Relaxed crystal structures

Ti4Sb2O11 (C2/c), relaxed in r2SCAN:
{"group": "C2/c", "cell": {"a": 14.751, "b": 3.831, "c": 14.921, "beta": 92.28}, "sites": [["Sb", "8f", 0.1853, 0.1056, 0.319], ["Ti", "8f", 0.0499, 0.2509, 0.6391], ["Ti", "8f", 0.1445, 0.2709, 0.0173], ["O", "4e", 0, 0.7687, 0.25], ["O", "8f", 0.0539, 0.2504, 0.9267], ["O", "8f", 0.0774, 0.2526, 0.127], ["O", "8f", 0.137, 0.2458, 0.5344], ["O", "8f", 0.1887, 0.2588, 0.7207], ["O", "8f", 0.2324, 0.2204, 0.9162]]}

Zr4Sb2O11 (C2/c), relaxed in r2SCAN:
{"group": "C2/c", "cell": {"a": 15.933, "b": 4.059, "c": 15.913, "beta": 93.61}, "sites": [["Sb", "8f", 0.1931, 0.0714, 0.3156], ["Zr", "8f", 0.0528, 0.2537, 0.6419], ["Zr", "8f", 0.1443, 0.2535, 0.014], ["O", "4e", 0, 0.7791, 0.25], ["O", "8f", 0.0539, 0.2541, 0.9246], ["O", "8f", 0.0817, 0.2484, 0.127], ["O", "8f", 0.1371, 0.2467, 0.5374], ["O", "8f", 0.1932, 0.2746, 0.7236], ["O", "8f", 0.2323, 0.2069, 0.9133]]}

Bi2Zr4O11 (C2/c), relaxed in r2SCAN:
{"group": "C2/c", "cell": {"a": 15.662, "b": 4.048, "c": 16.182, "beta": 93.62}, "sites": [["Bi", "8f", 0.1866, 0.0982, 0.318], ["Zr", "8f", 0.0532, 0.2486, 0.6435], ["Zr", "8f", 0.1436, 0.2577, 0.0138], ["O", "4e", 0, 0.8209, 0.25], ["O", "8f", 0.0598, 0.253, 0.9165], ["O", "8f", 0.0797, 0.2531, 0.1261], ["O", "8f", 0.1318, 0.243, 0.536], ["O", "8f", 0.1867, 0.2786, 0.7247], ["O", "8f", 0.2337, 0.2128, 0.9176]]}

Ti4As2O11 (C2/c), relaxed in r2SCAN:
{"group": "C2/c", "cell": {"a": 15.034, "b": 3.809, "c": 14.567, "beta": 91.15}, "sites": [["As", "8f", 0.1966, 0.0431, 0.3147], ["Ti", "8f", 0.047, 0.2525, 0.6367], ["Ti", "8f", 0.1444, 0.2673, 0.0151], ["O", "4e", 0, 0.7576, 0.25], ["O", "8f", 0.0541, 0.2538, 0.9282], ["O", "8f", 0.0771, 0.2489, 0.1264], ["O", "8f", 0.138, 0.2471, 0.533], ["O", "8f", 0.1947, 0.2851, 0.7227], ["O", "8f", 0.2345, 0.2153, 0.9113]]}
